Relaxed structures from a DFT study of a Si vacancy near the interface of pseudomorphic Si0.75Ge0.25 on Si(001)

They can include metastable forms and reference structures, such as a clean host or a free molecule. Learned potentials proposed many of the starting structures, and made any amorphous part.

A periodic cell (Ge30Si209, charge -1, net moment 1 μB), relaxed in HSE06:
239
Lattice="12.174 0 0 0 12.174 0 0 0 32.9198" pbc="T T T"
Si 7.91 0.592 0.675
Si 11.561 1.848 0.682
Si 3.035 3.024 0.699
Si 6.674 4.28 0.674
Ge 10.338 5.467 0.703
Si 1.826 6.676 0.697
Si 5.462 7.917 0.69
Ge 9.114 9.128 0.703
Ge 0.626 10.3 0.681
Si 4.266 11.557 0.703
Si 6.106 6.105 2.045
Ge 0.014 0.021 2.084
Si 3.66 1.21 2.074
Ge 7.309 2.44 2.076
Si 10.97 3.628 2.101
Si 2.407 4.845 2.054
Si 9.751 7.305 2.115
Si 1.232 8.472 2.104
Si 4.855 9.732 2.079
Si 8.469 10.975 2.083
Ge 4.25 5.498 3.438
Si 7.91 6.711 3.435
Si 1.867 0.611 3.468
Si 5.469 1.796 3.462
Si 9.164 3.029 3.477
Si 0.604 4.276 3.459
Si 11.582 7.893 3.477
Si 3.041 9.136 3.466
Si 6.667 10.353 3.46
Ge 10.304 11.569 3.498
Si 6.091 0.006 4.845
Si 3.616 7.324 4.848
Si 7.299 8.519 4.793
Si 10.979 9.711 4.834
Si 2.474 10.978 4.831
Si 9.723 1.248 4.902
Ge 1.215 2.438 4.877
Ge 4.874 3.628 4.884
Ge 8.537 4.882 4.858
Si 0.011 6.08 4.862
Si 7.889 0.65 6.236
Si 1.828 6.689 6.236
Ge 5.486 7.895 6.221
Ge 9.139 9.087 6.213
Ge 0.626 10.376 6.235
Si 4.266 11.626 6.215
Si 11.538 1.833 6.284
Si 3.035 3.057 6.3
Si 6.712 4.26 6.276
Si 10.389 5.471 6.261
Si 3.666 1.236 7.641
Si 7.31 2.451 7.64
Si 2.438 4.888 7.642
Si 6.088 6.061 7.644
Si 9.73 7.256 7.633
Si 1.22 8.507 7.599
Ge 4.895 9.803 7.624
Ge 8.55 10.988 7.632
Si 0.009 0.04 7.663
Si 10.965 3.661 7.654
Si 1.843 0.645 9.015
Si 5.485 1.872 9.009
Si 9.134 3.045 9.018
Si 0.62 4.28 9.02
Si 4.271 5.456 9.015
Si 7.913 6.663 8.995
Ge 11.564 7.929 9.022
Ge 3.017 9.155 9.027
Si 6.726 10.38 9.035
Si 10.386 11.592 9.049
Ge 6.14 0.059 10.423
Si 9.745 1.233 10.397
Si 1.261 2.472 10.384
Si 4.876 3.662 10.419
Si 8.499 4.861 10.377
Si 0.038 6.091 10.408
Ge 3.675 7.281 10.443
Ge 7.331 8.52 10.405
Si 10.966 9.779 10.436
Si 2.391 11.002 10.403
Si 7.979 0.673 11.845
Ge 11.601 1.821 11.782
Si 3.044 3.078 11.793
Si 6.706 4.28 11.786
Ge 10.331 5.534 11.764
Si 1.817 6.691 11.824
Si 5.52 7.888 11.834
Si 9.153 9.184 11.811
Si 0.62 10.359 11.799
Ge 4.238 11.595 11.799
Si 3.613 1.261 13.179
Si 7.362 2.515 13.196
Ge 10.972 3.693 13.218
Si 2.452 4.889 13.192
Si 6.126 6.08 13.203
Si 9.719 7.364 13.179
Si 1.248 8.542 13.16
Ge 4.901 9.727 13.227
Si 8.551 10.997 13.19
Si 0.022 12.152 13.194
Ge 5.487 1.862 14.542
Si 1.836 0.577 14.559
Si 9.132 3.171 14.637
Si 0.65 4.295 14.58
Si 4.282 5.499 14.553
Si 7.939 6.731 14.582
Ge 11.568 7.972 14.564
Si 3.031 9.118 14.588
Si 6.762 10.375 14.595
Si 10.371 11.581 14.56
Si 6.075 0.004 15.932
Ge 9.73 1.261 15.938
Ge 1.244 2.435 15.946
Si 4.903 3.709 15.947
Si 3.68 7.308 15.937
Ge 0.041 6.115 16.012
Si 7.357 8.544 15.96
Si 10.959 9.802 15.981
Si 2.413 10.932 15.952
Si 8.607 5.017 16.062
Si 7.856 0.654 17.299
Si 11.564 1.866 17.347
Si 3.103 3.066 17.318
Si 6.729 4.324 17.308
Si 5.507 7.936 17.28
Si 4.25 11.557 17.283
Si 1.9 6.741 17.363
Si 9.16 9.172 17.365
Si 0.616 10.292 17.367
Si 10.416 5.695 17.549
Si 4.853 9.734 18.644
Si 8.467 11.015 18.633
Si 3.658 1.211 18.651
Si 7.298 2.478 18.659
Si 10.981 3.709 18.704
Si 2.47 4.873 18.673
Si 6.13 6.136 18.667
Si 12.156 12.166 18.658
Si 1.1 8.418 18.795
Si 9.923 7.66 19.048
Si 1.82 0.592 20.002
Si 5.477 1.828 20.011
Si 9.137 3.049 20.018
Si 4.299 5.491 20.023
Si 7.955 6.755 20.046
Si 3.017 9.091 19.973
Si 6.672 10.341 20.008
Si 10.309 11.525 19.983
Si 0.644 4.288 20.053
Si 10.763 9.424 20.993
Si 0.008 6.241 21.187
Si 2.394 10.902 21.327
Si 9.723 1.189 21.355
Si 1.222 2.418 21.36
Si 4.875 3.65 21.372
Si 8.537 4.886 21.372
Si 3.63 7.295 21.372
Si 7.227 8.517 21.401
Si 6.056 12.161 21.362
Si 0.472 10.153 22.489
Si 10.424 5.499 22.636
Si 7.893 0.587 22.713
Si 11.557 1.791 22.699
Si 3.042 3.022 22.72
Si 6.706 4.253 22.721
Si 1.783 6.646 22.672
Si 5.425 7.894 22.747
Si 9.107 9.093 22.664
Si 4.214 11.534 22.706
Si 12.121 12.04 23.942
Si 10.956 3.649 24.032
Si 9.733 7.272 24.033
Si 1.179 8.48 24.009
Si 8.518 10.924 24.045
Si 3.633 1.185 24.067
Si 7.295 2.416 24.074
Si 2.42 4.85 24.06
Si 6.074 6.068 24.084
Si 4.836 9.727 24.083
Si 1.771 0.531 25.355
Si 5.463 1.798 25.426
Si 9.134 3.03 25.411
Si 0.595 4.234 25.415
Si 4.242 5.452 25.428
Si 7.917 6.672 25.418
Si 11.547 7.888 25.405
Si 2.992 9.113 25.402
Si 6.687 10.32 25.415
Si 10.339 11.531 25.402
Si 1.189 2.379 26.742
Si 9.74 1.195 26.767
Si 4.854 3.625 26.784
Si 8.512 4.844 26.783
Si 12.158 6.064 26.776
Si 3.625 7.289 26.768
Si 7.299 8.497 26.779
Si 10.945 9.712 26.776
Si 2.408 10.934 26.772
Si 6.082 12.148 26.782
Si 7.909 0.589 28.136
Si 11.556 1.805 28.142
Si 3.018 3.002 28.121
Si 6.682 4.236 28.144
Si 10.336 5.456 28.145
Si 1.809 6.677 28.139
Si 5.461 7.893 28.127
Si 9.121 9.114 28.145
Si 0.593 10.328 28.143
Si 4.243 11.544 28.134
Si 3.642 1.198 29.504
Si 7.295 2.412 29.507
Si 10.95 3.633 29.512
Si 2.421 4.841 29.489
Si 6.065 6.067 29.497
Si 9.725 7.284 29.503
Si 1.21 8.505 29.506
Si 4.861 9.717 29.493
Si 8.516 10.944 29.508
Si 12.169 12.157 29.507
Si 1.821 0.593 30.874
Si 5.466 1.811 30.876
Si 9.119 3.024 30.872
Si 0.608 4.248 30.87
Si 4.242 5.458 30.867
Si 7.89 6.683 30.86
Si 11.554 7.894 30.86
Si 3.045 9.11 30.867
Si 6.681 10.337 30.863
Si 10.344 11.561 30.869
Si 9.739 1.208 32.246
Si 1.217 2.425 32.239
Si 4.852 3.64 32.243
Si 8.489 4.856 32.218
Si 0.016 6.085 32.229
Si 3.643 7.287 32.244
Si 7.267 8.505 32.223
Si 10.948 9.724 32.206
Si 2.471 10.947 32.224
Si 6.081 12.159 32.24

A periodic cell (Ge30Si209, charge -1, net moment 1 μB), relaxed in HSE06:
239
Lattice="12.174 0 0 0 12.174 0 0 0 32.9198" pbc="T T T"
Si 7.901 0.595 0.672
Si 11.552 1.852 0.678
Si 3.025 3.028 0.697
Si 6.665 4.285 0.673
Ge 10.33 5.471 0.7
Si 1.817 6.68 0.695
Si 5.454 7.922 0.69
Ge 9.106 9.132 0.701
Ge 0.618 10.304 0.678
Si 4.257 11.562 0.701
Si 6.097 6.11 2.044
Ge 0.005 0.026 2.08
Si 3.651 1.215 2.071
Ge 7.301 2.443 2.073
Si 10.962 3.632 2.097
Si 2.399 4.85 2.052
Si 9.743 7.309 2.113
Si 1.223 8.477 2.102
Si 4.846 9.737 2.079
Si 8.46 10.98 2.08
Ge 4.241 5.504 3.438
Si 7.902 6.716 3.433
Si 1.858 0.615 3.466
Si 5.46 1.801 3.459
Si 9.155 3.034 3.473
Si 0.596 4.28 3.457
Si 11.574 7.898 3.475
Si 3.031 9.141 3.466
Si 6.658 10.358 3.459
Ge 10.296 11.574 3.496
Si 6.082 0.011 4.844
Si 3.608 7.33 4.849
Si 7.29 8.525 4.792
Si 10.971 9.716 4.833
Si 2.464 10.983 4.83
Si 9.712 1.254 4.898
Ge 1.206 2.442 4.874
Ge 4.864 3.633 4.882
Ge 8.528 4.887 4.855
Si 0.003 6.085 4.86
Si 7.879 0.657 6.233
Si 1.82 6.693 6.236
Ge 5.478 7.903 6.222
Ge 9.13 9.093 6.212
Ge 0.616 10.381 6.235
Si 4.256 11.632 6.214
Si 11.527 1.838 6.279
Si 3.026 3.062 6.298
Si 6.703 4.266 6.273
Si 10.38 5.477 6.258
Si 3.655 1.242 7.641
Si 7.301 2.458 7.637
Si 2.429 4.892 7.643
Si 6.08 6.067 7.641
Si 9.722 7.261 7.63
Si 1.211 8.511 7.599
Ge 4.887 9.812 7.627
Ge 8.54 10.995 7.629
Si 12.169 0.046 7.66
Si 10.956 3.665 7.65
Si 1.827 0.652 9.011
Si 5.477 1.88 9.006
Si 9.126 3.052 9.014
Si 0.609 4.283 9.019
Si 4.263 5.462 9.013
Si 7.905 6.668 8.992
Ge 11.554 7.934 9.021
Ge 3.008 9.16 9.027
Si 6.719 10.392 9.038
Si 10.374 11.599 9.048
Ge 6.137 0.076 10.426
Si 9.733 1.241 10.396
Si 1.246 2.475 10.387
Si 4.872 3.67 10.418
Si 8.493 4.866 10.375
Si 0.026 6.094 10.406
Ge 3.668 7.284 10.444
Ge 7.323 8.526 10.401
Si 10.952 9.783 10.434
Si 2.374 11.01 10.395
Ge 11.583 1.822 11.789
Si 3.037 3.085 11.786
Si 6.704 4.284 11.786
Ge 10.32 5.54 11.767
Si 1.805 6.695 11.82
Si 5.516 7.89 11.832
Si 9.141 9.188 11.812
Si 0.605 10.365 11.794
Ge 4.224 11.606 11.781
Si 7.974 0.695 11.857
Si 3.613 1.271 13.166
Si 7.37 2.542 13.223
Ge 10.953 3.697 13.225
Si 2.442 4.894 13.187
Si 6.136 6.083 13.201
Si 9.702 7.368 13.185
Si 1.226 8.546 13.152
Ge 4.886 9.739 13.204
Si 8.533 11.004 13.185
Si 12.171 12.145 13.2
Si 1.827 0.59 14.532
Ge 5.484 1.865 14.543
Si 4.286 5.493 14.531
Si 0.638 4.293 14.575
Si 7.93 6.747 14.605
Ge 11.55 7.98 14.566
Si 3.018 9.123 14.558
Si 6.736 10.383 14.578
Si 10.344 11.559 14.573
Si 9.135 3.219 14.693
Si 6.073 0.003 15.93
Ge 9.713 1.258 15.935
Ge 1.239 2.435 15.937
Si 4.909 3.716 15.941
Si 3.695 7.313 15.889
Si 2.409 10.949 15.91
Ge 0.01 6.109 16.007
Si 7.343 8.579 15.955
Si 10.853 9.753 16.016
Si 8.639 5.097 16.153
Si 7.864 0.611 17.311
Si 11.554 1.866 17.331
Si 3.101 3.066 17.306
Si 6.728 4.332 17.314
Si 1.924 6.706 17.276
Si 5.493 7.931 17.257
Si 0.574 10.349 17.27
Si 4.236 11.557 17.268
Si 9.11 8.969 17.453
Si 10.482 5.82 17.708
Si 3.655 1.21 18.64
Si 7.298 2.462 18.644
Si 1.177 8.483 18.601
Si 4.831 9.728 18.626
Si 8.473 10.919 18.604
Si 12.147 12.171 18.648
Si 10.964 3.706 18.692
Si 2.449 4.87 18.66
Si 6.093 6.137 18.667
Si 11.399 7.568 19.616
Si 8.023 6.794 19.83
Si 1.82 0.578 19.988
Si 5.475 1.824 19.999
Si 9.128 3.042 20.01
Si 0.644 4.198 20.03
Si 4.269 5.481 20.007
Si 2.999 9.097 19.98
Si 6.66 10.335 19.991
Si 10.303 11.504 19.962
Si 10.861 9.513 21.12
Si 9.719 1.173 21.336
Si 8.499 4.933 21.273
Si 12.146 6.049 21.291
Si 7.272 8.474 21.301
Si 2.4 10.913 21.336
Si 6.058 12.157 21.348
Si 1.229 2.377 21.372
Si 4.863 3.647 21.357
Si 3.623 7.29 21.352
Si 9.102 9.079 22.643
Si 0.512 10.225 22.574
Si 7.892 0.583 22.702
Si 11.542 1.783 22.696
Si 3.042 3.019 22.718
Si 6.707 4.267 22.678
Si 10.325 5.45 22.666
Si 1.783 6.677 22.678
Si 5.458 7.895 22.691
Si 4.226 11.539 22.701
Si 7.29 2.425 24.045
Si 10.93 3.625 24.041
Si 2.401 4.853 24.048
Si 9.718 7.274 24.034
Si 1.177 8.496 24.035
Si 8.515 10.913 24.029
Si 12.127 12.08 23.991
Si 3.633 1.187 24.068
Si 6.066 6.07 24.052
Si 4.849 9.716 24.055
Si 1.78 0.553 25.378
Si 5.466 1.805 25.413
Si 9.112 3.02 25.414
Si 0.578 4.237 25.409
Si 4.235 5.46 25.406
Si 7.897 6.674 25.41
Si 11.534 7.887 25.408
Si 3.01 9.112 25.399
Si 6.685 10.32 25.404
Si 10.325 11.53 25.406
Si 9.723 1.191 26.771
Si 1.185 2.395 26.752
Si 4.846 3.632 26.769
Si 8.5 4.847 26.776
Si 12.149 6.065 26.775
Si 3.625 7.288 26.765
Si 7.29 8.499 26.774
Si 10.936 9.713 26.777
Si 2.411 10.934 26.77
Si 6.078 12.15 26.77
Si 7.896 0.589 28.138
Si 11.546 1.808 28.139
Si 3.016 3.015 28.121
Si 6.67 4.242 28.137
Si 10.323 5.457 28.141
Si 1.804 6.679 28.134
Si 5.456 7.895 28.127
Si 9.111 9.115 28.144
Si 0.59 10.329 28.138
Si 4.242 11.548 28.13
Si 3.636 1.203 29.499
Si 7.282 2.417 29.503
Si 10.939 3.636 29.509
Si 2.416 4.849 29.489
Si 6.059 6.07 29.497
Si 9.716 7.285 29.502
Si 1.204 8.508 29.502
Si 4.855 9.721 29.491
Si 8.506 10.945 29.508
Si 12.163 12.159 29.501
Si 1.814 0.598 30.868
Si 5.457 1.816 30.874
Si 9.107 3.028 30.868
Si 0.599 4.252 30.866
Si 4.235 5.465 30.868
Si 7.882 6.686 30.859
Si 11.547 7.896 30.856
Si 3.038 9.114 30.863
Si 6.673 10.339 30.864
Si 10.336 11.563 30.865
Si 9.73 1.211 32.241
Si 1.209 2.429 32.234
Si 4.842 3.645 32.242
Si 8.48 4.858 32.217
Si 0.007 6.088 32.226
Si 3.635 7.293 32.244
Si 7.259 8.507 32.223
Si 10.941 9.727 32.203
Si 2.463 10.952 32.22
Si 6.072 12.163 32.238

A periodic cell (Ge30Si209, charge -2), relaxed in HSE06:
239
Lattice="12.174 0 0 0 12.174 0 0 0 32.9198" pbc="T T T"
Si 7.9 0.593 0.673
Si 11.549 1.852 0.679
Si 3.023 3.027 0.699
Si 6.664 4.282 0.674
Ge 10.328 5.47 0.701
Si 1.815 6.679 0.698
Si 5.453 7.919 0.692
Ge 9.105 9.13 0.7
Ge 0.617 10.303 0.679
Si 4.256 11.561 0.703
Si 6.1 6.107 2.046
Ge 0.008 0.026 2.081
Si 3.654 1.214 2.074
Ge 7.305 2.442 2.075
Si 10.963 3.631 2.1
Si 2.401 4.848 2.054
Si 9.746 7.308 2.114
Si 1.227 8.476 2.104
Si 4.851 9.736 2.08
Si 8.464 10.978 2.081
Ge 4.246 5.498 3.438
Si 7.908 6.71 3.434
Si 1.863 0.611 3.468
Si 5.466 1.796 3.461
Si 9.162 3.028 3.477
Si 0.6 4.276 3.46
Si 11.58 7.893 3.477
Si 3.038 9.137 3.466
Si 6.666 10.353 3.459
Ge 10.303 11.568 3.498
Si 6.094 0.006 4.844
Si 3.618 7.325 4.848
Si 7.3 8.519 4.792
Si 10.981 9.71 4.835
Si 2.474 10.979 4.831
Si 9.727 1.247 4.903
Ge 1.216 2.438 4.878
Ge 4.875 3.628 4.884
Ge 8.539 4.882 4.858
Si 0.013 6.08 4.863
Si 7.895 0.645 6.234
Si 1.833 6.688 6.237
Ge 5.49 7.893 6.219
Ge 9.143 9.081 6.213
Ge 0.631 10.372 6.238
Si 4.271 11.624 6.214
Si 11.543 1.827 6.287
Si 3.039 3.055 6.301
Si 6.716 4.257 6.275
Si 10.393 5.467 6.262
Si 3.674 1.234 7.641
Si 7.32 2.447 7.637
Si 2.448 4.888 7.644
Si 6.097 6.059 7.641
Si 9.739 7.252 7.635
Si 1.23 8.505 7.605
Ge 4.903 9.8 7.624
Ge 8.558 10.982 7.631
Si 0.02 0.035 7.668
Si 10.974 3.657 7.656
Si 1.859 0.636 9.02
Si 5.498 1.868 9.005
Si 9.143 3.039 9.018
Si 0.632 4.277 9.02
Si 4.285 5.455 9.015
Si 7.923 6.655 8.995
Ge 11.574 7.922 9.026
Ge 3.031 9.151 9.033
Si 6.736 10.372 9.035
Si 10.396 11.582 9.05
Ge 6.151 0.053 10.419
Si 9.753 1.223 10.394
Si 1.279 2.468 10.381
Si 4.902 3.661 10.413
Si 8.513 4.856 10.38
Si 0.051 6.084 10.413
Ge 7.346 8.512 10.406
Si 10.982 9.771 10.442
Si 2.416 10.996 10.416
Ge 3.695 7.277 10.451
Si 7.985 0.664 11.842
Ge 11.614 1.81 11.769
Si 3.076 3.07 11.779
Si 6.726 4.277 11.796
Ge 10.344 5.526 11.77
Si 1.836 6.682 11.826
Si 5.544 7.879 11.845
Si 9.167 9.171 11.815
Si 0.641 10.347 11.803
Ge 4.27 11.58 11.819
Si 3.646 1.264 13.176
Si 7.38 2.505 13.2
Ge 10.983 3.671 13.209
Si 2.487 4.873 13.179
Si 6.159 6.079 13.223
Si 9.736 7.356 13.19
Si 1.272 8.531 13.168
Si 8.556 10.987 13.184
Si 0.04 12.148 13.185
Ge 4.954 9.712 13.258
Si 1.861 0.584 14.538
Si 0.681 4.265 14.542
Si 10.377 11.574 14.532
Ge 5.512 1.855 14.562
Si 9.146 3.159 14.641
Si 4.307 5.49 14.557
Si 7.97 6.73 14.619
Ge 11.589 7.961 14.57
Si 3.066 9.106 14.591
Si 6.823 10.338 14.65
Ge 9.736 1.237 15.928
Ge 1.258 2.425 15.942
Si 3.729 7.301 15.948
Si 2.452 10.95 15.918
Si 6.109 12.161 15.948
Si 4.93 3.713 15.968
Ge 0.058 6.058 15.967
Si 10.946 9.808 15.958
Si 8.656 5.002 16.076
Si 7.482 8.533 16.065
Si 7.888 0.614 17.322
Si 11.573 1.824 17.332
Si 3.108 3.075 17.322
Si 6.766 4.333 17.326
Si 1.902 6.732 17.312
Si 5.563 7.926 17.305
Si 0.628 10.34 17.274
Si 4.266 11.552 17.283
Si 9.352 9.052 17.521
Si 10.471 5.682 17.554
Si 3.657 1.209 18.647
Si 0.92 8.424 18.625
Si 4.791 9.704 18.65
Si 8.495 10.946 18.638
Si 7.314 2.462 18.659
Si 10.984 3.665 18.655
Si 2.479 4.896 18.674
Si 6.262 6.165 18.719
Si 12.147 12.143 18.651
Si 10.647 7.61 19.326
Si 2.864 9.065 19.928
Si 1.805 0.591 19.991
Si 5.477 1.827 20.007
Si 9.14 3.068 20.018
Si 0.62 4.265 20.026
Si 4.339 5.512 20.003
Si 8.208 6.806 20.022
Si 6.648 10.314 19.997
Si 10.298 11.548 20.017
Si 11.944 6.168 21.126
Si 10.8 9.527 21.119
Si 3.566 7.299 21.329
Si 2.363 10.901 21.32
Si 6.051 12.15 21.349
Si 9.709 1.216 21.355
Si 1.198 2.415 21.352
Si 4.848 3.652 21.359
Si 8.488 4.89 21.37
Si 7.255 8.49 21.369
Si 1.65 6.687 22.567
Si 0.46 10.238 22.561
Si 7.878 0.593 22.711
Si 11.535 1.808 22.709
Si 3.01 3.035 22.705
Si 6.667 4.25 22.714
Si 10.335 5.446 22.696
Si 5.399 7.903 22.691
Si 9.082 9.134 22.693
Si 4.197 11.536 22.683
Si 2.338 4.891 23.993
Si 9.696 7.287 24.035
Si 1.145 8.495 23.997
Si 12.112 12.091 23.989
Si 3.608 1.194 24.051
Si 7.265 2.418 24.069
Si 10.925 3.633 24.072
Si 6.029 6.081 24.054
Si 4.82 9.727 24.059
Si 8.486 10.942 24.072
Si 1.762 0.563 25.376
Si 5.433 1.803 25.418
Si 9.095 3.024 25.426
Si 0.573 4.247 25.418
Si 4.181 5.473 25.379
Si 7.873 6.685 25.406
Si 11.518 7.896 25.402
Si 2.973 9.112 25.383
Si 6.651 10.335 25.419
Si 10.314 11.551 25.419
Si 9.71 1.203 26.788
Si 1.179 2.403 26.756
Si 4.811 3.646 26.752
Si 8.478 4.857 26.774
Si 12.135 6.077 26.775
Si 3.6 7.296 26.756
Si 7.269 8.507 26.775
Si 10.923 9.722 26.776
Si 2.389 10.936 26.762
Si 6.047 12.157 26.786
Si 7.877 0.593 28.144
Si 11.538 1.819 28.144
Si 3.005 3.02 28.128
Si 6.644 4.248 28.126
Si 10.309 5.465 28.138
Si 1.789 6.687 28.136
Si 5.435 7.897 28.122
Si 9.096 9.12 28.141
Si 0.575 10.336 28.139
Si 4.215 11.548 28.136
Si 3.623 1.207 29.504
Si 7.266 2.425 29.499
Si 10.93 3.646 29.51
Si 2.405 4.856 29.492
Si 6.044 6.074 29.493
Si 9.705 7.292 29.5
Si 1.194 8.514 29.504
Si 4.841 9.721 29.492
Si 8.494 10.948 29.509
Si 12.154 12.166 29.503
Si 1.804 0.601 30.874
Si 5.448 1.816 30.876
Si 9.096 3.032 30.864
Si 0.591 4.257 30.869
Si 4.227 5.466 30.87
Si 7.872 6.687 30.856
Si 11.538 7.9 30.856
Si 3.029 9.115 30.868
Si 6.663 10.338 30.863
Si 10.328 11.566 30.865
Si 9.724 1.215 32.239
Si 1.203 2.433 32.237
Si 4.838 3.646 32.243
Si 8.475 4.861 32.216
Si 0.003 6.093 32.228
Si 3.631 7.294 32.247
Si 7.254 8.507 32.222
Si 10.937 9.73 32.203
Si 2.46 10.954 32.223
Si 6.069 12.163 32.239

A periodic cell (Ge30Si209, charge -2), relaxed in HSE06:
239
Lattice="12.174 0 0 0 12.174 0 0 0 32.9198" pbc="T T T"
Si 7.928 0.603 0.674
Si 11.578 1.859 0.679
Si 3.05 3.037 0.697
Si 6.691 4.293 0.676
Ge 10.356 5.479 0.704
Si 1.844 6.689 0.696
Si 5.484 7.934 0.692
Ge 9.134 9.14 0.703
Ge 0.645 10.312 0.676
Si 4.284 11.571 0.701
Si 6.112 6.113 2.045
Ge 0.018 0.027 2.081
Si 3.664 1.218 2.073
Ge 7.314 2.446 2.076
Si 10.974 3.633 2.1
Si 2.41 4.852 2.053
Si 9.756 7.311 2.116
Si 1.236 8.479 2.102
Si 4.862 9.742 2.08
Si 8.474 10.982 2.082
Ge 4.251 5.498 3.436
Si 7.913 6.71 3.436
Si 1.867 0.613 3.467
Si 5.471 1.797 3.461
Si 9.166 3.029 3.478
Si 0.604 4.277 3.459
Si 11.584 7.894 3.477
Si 3.043 9.137 3.464
Si 6.671 10.353 3.461
Ge 10.307 11.569 3.498
Si 6.082 0.001 4.844
Si 3.604 7.318 4.845
Si 7.287 8.512 4.795
Si 10.967 9.705 4.835
Si 2.462 10.974 4.827
Si 9.712 1.243 4.903
Ge 1.201 2.434 4.877
Ge 4.862 3.623 4.884
Ge 8.526 4.876 4.862
Si 12.172 6.075 4.864
Si 7.877 0.638 6.237
Si 1.814 6.679 6.235
Ge 5.47 7.876 6.218
Ge 9.124 9.073 6.215
Ge 0.613 10.366 6.232
Si 4.253 11.614 6.21
Si 11.521 1.825 6.287
Si 3.019 3.047 6.298
Si 6.698 4.247 6.279
Si 10.374 5.461 6.267
Si 3.64 1.219 7.635
Si 7.286 2.431 7.642
Si 2.411 4.873 7.642
Si 6.059 6.04 7.649
Si 9.7 7.239 7.641
Si 1.191 8.492 7.598
Ge 4.864 9.78 7.615
Ge 8.521 10.968 7.633
Si 12.158 0.024 7.66
Si 10.938 3.647 7.663
Si 1.816 0.624 9.011
Si 5.456 1.844 9.005
Si 9.101 3.027 9.027
Si 0.595 4.262 9.026
Si 4.237 5.429 9.02
Si 7.877 6.639 9.004
Ge 11.535 7.909 9.025
Ge 2.985 9.136 9.022
Si 6.688 10.345 9.028
Si 10.359 11.568 9.044
Ge 6.081 0.012 10.41
Si 9.708 1.201 10.392
Si 1.233 2.445 10.384
Si 4.834 3.622 10.42
Si 8.445 4.836 10.395
Si 12.171 6.067 10.415
Ge 3.628 7.257 10.439
Ge 7.28 8.492 10.417
Si 10.927 9.755 10.44
Si 2.347 10.977 10.4
Si 7.922 0.617 11.809
Ge 11.57 1.784 11.771
Si 3.015 3.022 11.809
Si 6.638 4.254 11.803
Ge 10.285 5.505 11.771
Si 1.777 6.664 11.829
Si 5.455 7.864 11.845
Si 9.108 9.152 11.812
Si 0.581 10.326 11.802
Ge 4.182 11.557 11.808
Si 3.553 1.195 13.22
Si 7.284 2.435 13.154
Ge 10.928 3.646 13.203
Si 2.424 4.85 13.178
Si 6.024 6.058 13.226
Si 9.663 7.335 13.186
Si 1.198 8.509 13.172
Si 8.491 10.964 13.183
Si 12.156 12.119 13.194
Ge 4.816 9.691 13.252
Si 0.628 4.242 14.539
Si 10.322 11.548 14.536
Si 1.773 0.49 14.616
Ge 5.44 1.807 14.562
Si 9.056 3.063 14.559
Si 4.177 5.499 14.621
Si 7.855 6.7 14.563
Ge 11.518 7.934 14.571
Si 2.95 9.076 14.645
Si 6.691 10.346 14.583
Ge 9.688 1.213 15.933
Ge 1.21 2.401 15.936
Si 4.848 3.673 15.945
Si 8.49 4.883 15.925
Si 7.244 8.515 15.945
Ge 0.023 6.041 15.964
Si 10.903 9.788 15.963
Si 6.026 12.121 15.97
Si 3.489 7.282 16.07
Si 2.285 10.833 16.066
Si 7.846 0.574 17.326
Si 11.537 1.835 17.331
Si 3.066 3.034 17.316
Si 6.682 4.278 17.291
Si 10.303 5.489 17.293
Si 5.403 7.911 17.305
Si 9.091 9.103 17.282
Si 4.18 11.496 17.317
Si 0.457 10.15 17.524
Si 1.644 6.789 17.561
Si 7.3 2.445 18.648
Si 2.465 4.87 18.647
Si 10.045 7.414 18.627
Si 12.132 12.162 18.645
Si 3.642 1.191 18.657
Si 10.972 3.686 18.658
Si 6.163 6.129 18.654
Si 4.687 9.666 18.714
Si 8.476 10.921 18.665
Si 0.317 8.222 19.335
Si 8.094 6.77 19.927
Si 1.808 0.584 20.008
Si 5.48 1.824 20.006
Si 9.145 3.062 19.999
Si 0.653 4.278 20.02
Si 4.309 5.509 20.003
Si 2.743 9.025 20.026
Si 6.614 10.311 19.997
Si 10.329 11.56 20.023
Si 0.157 6.301 21.122
Si 11.182 9.659 21.126
Si 8.593 4.931 21.32
Si 7.385 8.529 21.331
Si 9.753 1.234 21.354
Si 1.242 2.433 21.352
Si 4.908 3.674 21.352
Si 3.696 7.336 21.368
Si 2.464 10.942 21.37
Si 6.109 12.172 21.356
Si 10.495 5.59 22.561
Si 9.302 9.141 22.569
Si 7.943 0.615 22.707
Si 11.591 1.843 22.709
Si 3.075 3.057 22.707
Si 6.76 4.292 22.685
Si 1.872 6.691 22.695
Si 5.552 7.922 22.691
Si 0.618 10.382 22.696
Si 4.288 11.578 22.711
Si 11.016 3.735 23.989
Si 9.808 7.332 23.997
Si 1.257 8.54 24.036
Si 8.615 10.935 23.997
Si 0.028 0.019 24.073
Si 3.689 1.234 24.068
Si 7.347 2.458 24.052
Si 2.469 4.882 24.07
Si 6.134 6.1 24.06
Si 4.924 9.746 24.052
Si 1.858 0.628 25.424
Si 5.52 1.848 25.418
Si 9.192 3.09 25.377
Si 0.64 4.277 25.417
Si 4.303 5.489 25.418
Si 7.982 6.714 25.385
Si 11.608 7.931 25.402
Si 3.082 9.142 25.404
Si 6.771 10.351 25.381
Si 10.38 11.582 25.421
Si 6.14 0.005 26.754
Si 9.775 1.253 26.76
Si 1.245 2.453 26.785
Si 4.905 3.666 26.784
Si 8.563 4.888 26.764
Si 0.03 6.106 26.776
Si 3.686 7.318 26.772
Si 7.355 8.53 26.759
Si 10.992 9.75 26.775
Si 2.474 10.968 26.772
Si 7.948 0.633 28.128
Si 11.595 1.841 28.144
Si 3.075 3.06 28.143
Si 6.733 4.276 28.136
Si 10.379 5.488 28.14
Si 1.859 6.71 28.137
Si 5.52 7.922 28.122
Si 9.166 9.144 28.139
Si 0.645 10.359 28.136
Si 4.305 11.576 28.126
Si 0.03 0.009 29.5
Si 3.683 1.227 29.499
Si 7.325 2.445 29.504
Si 10.98 3.663 29.513
Si 2.461 4.885 29.505
Si 6.108 6.097 29.497
Si 9.759 7.311 29.501
Si 1.248 8.534 29.503
Si 4.905 9.744 29.488
Si 8.55 10.976 29.496
Si 1.855 0.616 30.866
Si 5.497 1.838 30.876
Si 9.147 3.048 30.872
Si 0.639 4.273 30.871
Si 4.281 5.491 30.874
Si 7.925 6.707 30.862
Si 11.588 7.915 30.856
Si 3.082 9.134 30.861
Si 6.718 10.363 30.86
Si 10.375 11.581 30.862
Si 6.103 0.005 32.238
Si 9.759 1.223 32.242
Si 1.238 2.441 32.235
Si 4.871 3.661 32.244
Si 8.508 4.873 32.22
Si 0.035 6.103 32.229
Si 3.667 7.312 32.248
Si 7.291 8.525 32.221
Si 10.969 9.74 32.202
Si 2.493 10.966 32.219
